Relaxed surfaces of PbNi2V2O8 (R-3)

Miller indices refer to the conventional cell with roughly a = 5.0 Å, c = 21.8 Å. A slab's termination, or an adsorbate's site, needn't be the most stable one. Unless it was free, the lattice is the bulk crystal's, which may come from another functional.

A (0001) slab (8 Ni, 32 O, 4 Pb and 8 V atoms), relaxed in r2SCAN+U with the first 22 atoms held:
52
Lattice="4.9896 0 0 0 8.6422 0 0 0 29.0518" pbc="T T F"
O 0.841 1.5 12.089
O 3.373 2.843 12.089
O 0.775 4.3 12.089
O 3.336 5.821 12.089
O 0.878 7.164 12.089
O 3.27 8.621 12.089
V 2.495 1.44 12.62
V 0 5.761 12.62
O 2.495 1.44 14.283
O 0 5.761 14.283
Pb 0 2.881 14.526
Pb 2.495 7.202 14.526
O 0 0 14.768
O 2.495 4.321 14.768
V 0 0 16.432
V 2.495 4.321 16.432
O 4.214 1.462 16.963
O 1.617 2.919 16.963
O 4.148 4.262 16.963
O 1.719 5.783 16.963
O 4.111 7.24 16.963
O 1.653 8.583 16.963
O 2.419 1.21 7.509
O 0.142 6.1 7.519
Pb 0.042 8.487 7.731
V 2.481 1.447 9.148
V 0.028 5.744 9.151
O 1.583 0.027 9.718
O 4.149 1.365 9.672
O 1.695 2.86 9.712
O 4.158 4.34 9.669
O 4.216 7.233 9.725
O 1.618 5.735 9.798
Ni 4.989 2.888 10.823
Ni 2.502 4.315 10.923
Ni 2.491 7.199 10.853
Ni 4.986 -0.001 11.021
Ni 2.498 1.441 18.031
Ni 4.982 5.767 18.129
Ni 0.003 2.884 18.199
Ni 2.496 7.195 18.228
O 0.911 1.413 19.333
O 3.269 2.85 19.327
O 0.876 4.348 19.254
O 0.8 7.223 19.339
O 3.335 0.075 19.381
O 3.327 5.742 19.383
V 2.467 4.338 19.901
V 0.014 8.635 19.904
Pb 2.451 1.596 21.321
O 0.077 0.23 21.543
O 2.352 3.983 21.533

A (0001) slab (4 Ni, 16 O, 2 Pb and 4 V atoms, net moment 0.2 μB), relaxed in r2SCAN+U with the first 11 atoms held:
26
Lattice="4.9896 0 0 -2.4948 4.3211 0 0 0 28.8094" pbc="T T F"
O 0.841 1.5 12.089
O -1.617 2.843 12.089
O 0.775 4.3 12.089
V 2.495 1.44 12.62
O 2.495 1.44 14.283
Pb 0 2.881 14.526
O 0 0 14.768
V 0 0 16.432
O -0.775 1.462 16.963
O 1.617 2.919 16.963
O -0.841 4.262 16.963
O 2.495 1.44 7.547
Pb 0 0 7.847
V 2.495 1.44 9.23
O -0.773 1.375 9.67
O 1.69 2.964 9.67
O -0.917 4.303 9.67
Ni 0 2.881 10.873
Ni 0 0 11.066
Ni 2.495 1.44 18.187
Ni 0 2.881 18.25
O 3.341 0.008 19.273
O 0.831 1.424 19.273
O 3.313 2.89 19.273
V 0 0 19.93
O 0 0 21.523
